Relaxed structures from a DFT study of NEt3 adsorbed on Si(100)-(2×1), with one Cl on each dimer atom

They can include metastable forms and reference structures, such as a clean host or a free molecule. Learned potentials proposed many of the starting structures, and made any amorphous part.

A slab (C6Cl8H31NSi56), relaxed in r2SCAN+rVV10 with the first 32 atoms held:
102
Lattice="10.8715 0 0 0 10.8715 0 0 0 32" pbc="T T F"
H 0.805 0.805 5.004
H 6.24 0.804 5
H 1.913 1.913 5.004
H 7.35 1.914 5
H 3.523 3.523 5.004
H 8.958 3.522 5
H 4.63 4.63 5.004
H 10.068 4.632 5
H 0.804 6.24 5
H 6.241 6.241 5.004
H 7.348 7.348 5.004
H 1.914 7.35 5
H 3.522 8.958 5
H 8.959 8.959 5.004
H 4.632 10.068 5
H 10.066 10.066 5.004
Si 0 0 5.927
Si 5.436 0 5.927
Si 2.718 2.718 5.927
Si 8.154 2.718 5.927
Si 0 5.436 5.927
Si 5.436 5.436 5.927
Si 2.718 8.154 5.927
Si 8.154 8.154 5.927
Si 4.077 1.359 7.286
Si 9.513 1.359 7.286
Si 1.359 4.077 7.286
Si 6.795 4.077 7.286
Si 4.077 6.795 7.286
Si 9.513 6.795 7.286
Si 1.359 9.513 7.286
Si 6.795 9.513 7.286
Si 8.132 0.022 8.642
Si 5.458 2.696 8.643
Si 10.85 2.74 8.643
Si 8.175 5.414 8.643
Si 2.696 5.457 8.642
Si 0.021 8.132 8.643
Si 5.415 8.175 8.643
Si 2.74 10.849 8.643
Si 1.358 1.357 9.922
Si 4.077 4.077 9.922
Si 6.795 6.795 9.924
Si 9.51 9.512 9.923
Si 6.795 1.358 10.078
Si 9.512 4.076 10.077
Si 1.358 6.793 10.077
Si 4.076 9.511 10.077
Si 10.868 -0.001 11.244
Si 2.718 2.715 11.242
Si 5.435 5.436 11.245
Si 8.153 8.153 11.247
Si 8.155 2.717 11.475
Si 10.87 5.434 11.475
Si 2.716 8.152 11.473
Si 5.436 10.87 11.473
Si 9.578 1.292 12.729
Si 4.009 1.42 12.722
Si 1.421 4.005 12.721
Si 6.73 4.142 12.724
Si 4.14 6.729 12.726
Si 9.447 6.859 12.729
Si 6.858 9.446 12.728
Si 1.291 9.578 12.722
Si 2.219 0.494 13.94
Si 0.509 2.206 13.939
Si 4.931 3.219 13.93
Si 3.219 4.925 13.929
Si 7.648 5.939 13.94
Si 5.936 7.649 13.941
Si 10.367 8.658 13.94
Si 8.654 10.367 13.942
Cl 0.016 2.702 15.878
Cl 5.421 2.732 15.872
Cl 2.72 5.403 15.869
Cl 8.145 5.442 15.877
Cl 5.437 8.149 15.878
Cl 10.866 8.168 15.879
Cl 2.712 10.845 15.869
Cl 8.15 10.86 15.879
H 5.186 0.153 17.378
H 2.741 7.965 17.437
H 0.8 0.441 18.032
C 5.465 0.118 18.432
C 2.695 7.771 18.51
H 6.142 0.951 18.634
H 6.027 10.07 18.604
H 3.056 6.757 18.694
H 1.647 7.806 18.813
H 1.754 1.66 18.875
H 4.588 8.646 18.94
C 1.152 0.76 19.013
N 3.168 10.16 18.98
H 3.82 1.237 19.208
C 4.233 0.231 19.316
C 3.553 8.778 19.257
H 0.285 1.032 19.618
H 1.301 9.628 19.73
C 1.934 10.515 19.686
H 3.53 8.574 20.345
H 4.523 0.124 20.38
H 2.162 10.784 20.734

A slab (C6Cl8H31NSi56), relaxed in r2SCAN+rVV10 with the first 32 atoms held:
102
Lattice="10.8715 0 0 0 10.8715 0 0 0 32" pbc="T T F"
H 0.805 0.805 5.004
H 6.24 0.804 5
H 1.913 1.913 5.004
H 7.35 1.914 5
H 3.523 3.523 5.004
H 8.958 3.522 5
H 4.63 4.63 5.004
H 10.068 4.632 5
H 0.804 6.24 5
H 6.241 6.241 5.004
H 7.348 7.348 5.004
H 1.914 7.35 5
H 3.522 8.958 5
H 8.959 8.959 5.004
H 4.632 10.068 5
H 10.066 10.066 5.004
Si 0 0 5.927
Si 5.436 0 5.927
Si 2.718 2.718 5.927
Si 8.154 2.718 5.927
Si 0 5.436 5.927
Si 5.436 5.436 5.927
Si 2.718 8.154 5.927
Si 8.154 8.154 5.927
Si 4.077 1.359 7.286
Si 9.513 1.359 7.286
Si 1.359 4.077 7.286
Si 6.795 4.077 7.286
Si 4.077 6.795 7.286
Si 9.513 6.795 7.286
Si 1.359 9.513 7.286
Si 6.795 9.513 7.286
Si 8.131 0.022 8.642
Si 5.458 2.696 8.643
Si 10.85 2.74 8.643
Si 8.175 5.415 8.643
Si 2.696 5.458 8.642
Si 0.021 8.132 8.643
Si 5.415 8.175 8.643
Si 2.74 10.85 8.643
Si 1.358 1.358 9.921
Si 4.077 4.078 9.921
Si 6.795 6.795 9.924
Si 9.51 9.512 9.922
Si 6.795 1.359 10.077
Si 9.512 4.077 10.077
Si 1.358 6.794 10.077
Si 4.077 9.512 10.077
Si 10.868 -0.001 11.242
Si 2.718 2.716 11.241
Si 5.435 5.437 11.245
Si 8.153 8.154 11.248
Si 5.437 -0.001 11.473
Si 8.154 2.718 11.475
Si 10.87 5.436 11.474
Si 2.716 8.154 11.472
Si 9.579 1.293 12.727
Si 4.01 1.422 12.72
Si 1.422 4.007 12.72
Si 6.73 4.143 12.725
Si 4.14 6.73 12.725
Si 9.448 6.861 12.73
Si 6.859 9.447 12.729
Si 1.292 9.58 12.719
Si 2.22 0.496 13.937
Si 0.51 2.207 13.936
Si 4.93 3.221 13.93
Si 3.218 4.927 13.928
Si 7.649 5.94 13.94
Si 5.936 7.65 13.941
Si 10.371 8.66 13.94
Si 8.657 10.368 13.941
Cl 0.014 2.704 15.873
Cl 5.416 2.735 15.872
Cl 2.72 5.41 15.867
Cl 8.145 5.443 15.877
Cl 5.436 8.146 15.879
Cl 0.002 8.174 15.879
Cl 2.71 10.843 15.865
Cl 8.157 10.863 15.879
H 5.181 0.131 17.35
H 2.752 7.942 17.472
H 0.743 0.381 17.978
C 5.443 0.147 18.409
C 2.712 7.77 18.548
H 6.101 1.001 18.584
H 6.019 10.12 18.63
H 1.697 1.641 18.756
H 3.094 6.768 18.753
C 1.106 0.743 18.94
H 1.665 7.792 18.854
H 4.591 8.685 18.957
N 3.148 10.177 18.956
H 3.77 1.27 19.117
C 4.196 0.276 19.269
C 3.554 8.81 19.27
H 0.245 1.031 19.547
C 1.907 10.534 19.648
H 1.289 9.638 19.721
H 4.471 0.215 20.34
H 3.534 8.634 20.362
H 2.13 10.84 20.687

A slab (C6Cl8H31NSi56), relaxed in r2SCAN+rVV10 with the first 32 atoms held:
102
Lattice="10.8715 0 0 0 10.8715 0 0 0 32" pbc="T T F"
H 0.805 0.805 5.004
H 6.24 0.804 5
H 1.913 1.913 5.004
H 7.35 1.914 5
H 3.523 3.523 5.004
H 8.958 3.522 5
H 4.63 4.63 5.004
H 10.068 4.632 5
H 0.804 6.24 5
H 6.241 6.241 5.004
H 7.348 7.348 5.004
H 1.914 7.35 5
H 3.522 8.958 5
H 8.959 8.959 5.004
H 4.632 10.068 5
H 10.066 10.066 5.004
Si 0 0 5.927
Si 5.436 0 5.927
Si 2.718 2.718 5.927
Si 8.154 2.718 5.927
Si 0 5.436 5.927
Si 5.436 5.436 5.927
Si 2.718 8.154 5.927
Si 8.154 8.154 5.927
Si 4.077 1.359 7.286
Si 9.513 1.359 7.286
Si 1.359 4.077 7.286
Si 6.795 4.077 7.286
Si 4.077 6.795 7.286
Si 9.513 6.795 7.286
Si 1.359 9.513 7.286
Si 6.795 9.513 7.286
Si 8.132 0.022 8.643
Si 5.457 2.697 8.643
Si 10.851 2.739 8.642
Si 8.176 5.414 8.642
Si 2.696 5.458 8.643
Si 0.021 8.133 8.643
Si 5.414 8.176 8.642
Si 2.74 10.849 8.642
Si 1.359 1.357 9.921
Si 4.075 4.076 9.922
Si 6.795 6.796 9.921
Si 9.513 9.514 9.925
Si 6.795 1.359 10.078
Si 9.513 4.077 10.076
Si 1.358 6.796 10.077
Si 4.077 9.513 10.077
Si 0.001 0.002 11.248
Si 2.717 2.715 11.242
Si 5.434 5.439 11.239
Si 8.153 8.155 11.245
Si 5.435 0.001 11.475
Si 8.155 2.718 11.473
Si 0 5.436 11.473
Si 2.717 8.156 11.474
Si 9.579 1.295 12.73
Si 4.011 1.425 12.726
Si 1.427 4.011 12.719
Si 6.728 4.145 12.716
Si 4.139 6.729 12.722
Si 9.447 6.86 12.725
Si 6.861 9.449 12.727
Si 1.296 9.581 12.73
Si 2.214 0.508 13.945
Si 0.504 2.221 13.941
Si 4.932 3.228 13.928
Si 3.217 4.934 13.937
Si 7.643 5.942 13.93
Si 5.934 7.652 13.933
Si 10.371 8.654 13.94
Si 8.66 10.366 13.941
Cl 2.707 0.021 15.887
Cl 0.004 2.726 15.877
Cl 5.452 2.729 15.859
Cl 2.699 5.386 15.875
Cl 8.129 5.45 15.87
Cl 0.004 8.144 15.873
Cl 5.431 8.135 15.872
Cl 8.165 10.857 15.88
H 2.846 3.04 17.498
H 10.62 5.394 17.49
H 3.002 7.496 17.868
C 2.868 2.839 18.569
C 10.447 5.505 18.561
H 4.291 6.628 18.7
H 3.734 2.208 18.778
H 1.979 2.26 18.824
H 9.448 5.127 18.793
H 10.453 6.572 18.793
C 3.379 7.208 18.851
N 1.986 5.146 18.999
H 0.525 3.675 19.09
H 3.962 4.569 19.18
C 0.627 4.732 19.338
C 2.976 4.133 19.36
H 3.65 8.114 19.395
C 2.323 6.428 19.618
H 1.415 7.032 19.669
H 2.927 3.916 20.445
H 0.447 4.818 20.426
H 2.649 6.271 20.663

A slab (C6Cl8H31NSi56), relaxed in r2SCAN+rVV10 with the first 32 atoms held:
102
Lattice="10.8715 0 0 0 10.8715 0 0 0 32" pbc="T T F"
H 0.805 0.805 5.004
H 6.24 0.804 5
H 1.913 1.913 5.004
H 7.35 1.914 5
H 3.523 3.523 5.004
H 8.958 3.522 5
H 4.63 4.63 5.004
H 10.068 4.632 5
H 0.804 6.24 5
H 6.241 6.241 5.004
H 7.348 7.348 5.004
H 1.914 7.35 5
H 3.522 8.958 5
H 8.959 8.959 5.004
H 4.632 10.068 5
H 10.066 10.066 5.004
Si 0 0 5.927
Si 5.436 0 5.927
Si 2.718 2.718 5.927
Si 8.154 2.718 5.927
Si 0 5.436 5.927
Si 5.436 5.436 5.927
Si 2.718 8.154 5.927
Si 8.154 8.154 5.927
Si 4.077 1.359 7.286
Si 9.513 1.359 7.286
Si 1.359 4.077 7.286
Si 6.795 4.077 7.286
Si 4.077 6.795 7.286
Si 9.513 6.795 7.286
Si 1.359 9.513 7.286
Si 6.795 9.513 7.286
Si 8.132 0.022 8.642
Si 5.457 2.697 8.643
Si 10.85 2.74 8.642
Si 8.176 5.415 8.643
Si 2.696 5.458 8.643
Si 0.022 8.132 8.643
Si 5.414 8.177 8.641
Si 2.739 10.85 8.643
Si 1.358 1.361 9.922
Si 4.076 4.078 9.922
Si 6.794 6.798 9.92
Si 9.513 9.514 9.923
Si 6.795 1.359 10.076
Si 9.515 4.078 10.076
Si 1.36 6.795 10.078
Si 4.076 9.511 10.077
Si 0 0.002 11.245
Si 2.716 2.719 11.244
Si 5.436 5.441 11.241
Si 8.153 8.155 11.243
Si 5.435 -0.001 11.471
Si 8.155 2.719 11.47
Si 0.002 5.436 11.476
Si 2.718 8.153 11.477
Si 9.577 1.295 12.725
Si 4.01 1.424 12.718
Si 1.427 4.013 12.731
Si 6.728 4.143 12.713
Si 4.142 6.727 12.73
Si 9.447 6.861 12.724
Si 6.859 9.448 12.725
Si 1.293 9.579 12.727
Si 2.216 0.505 13.937
Si 0.502 2.215 13.939
Si 4.945 3.21 13.931
Si 3.235 4.92 13.942
Si 7.649 5.937 13.931
Si 5.941 7.65 13.938
Si 10.366 8.658 13.938
Si 8.655 10.37 13.938
Cl 5.511 2.695 15.841
Cl 2.713 0.014 15.875
Cl 10.869 2.705 15.878
Cl 2.754 5.408 15.888
Cl 8.148 5.446 15.87
Cl 5.458 8.148 15.88
Cl 10.863 8.164 15.876
Cl 8.154 10.869 15.875
H 5.427 0.171 17.369
H 5.739 4.674 17.854
H 8.673 2.013 18.056
H 8.15 3.674 18.177
C 5.359 0.171 18.457
H 4.424 0.659 18.739
N 6.713 2.25 18.65
C 8.1 2.705 18.68
H 7.473 0.325 18.751
H 5.303 10.006 18.798
C 5.839 4.576 18.935
C 6.571 0.857 19.067
H 4.774 2.738 19.171
H 6.772 5.058 19.234
C 5.78 3.119 19.363
H 5.022 5.127 19.403
H 9.791 3.124 19.956
C 8.751 2.809 20.059
H 6.529 0.771 20.168
H 5.931 3.05 20.456
H 8.745 1.85 20.579
H 8.244 3.54 20.692
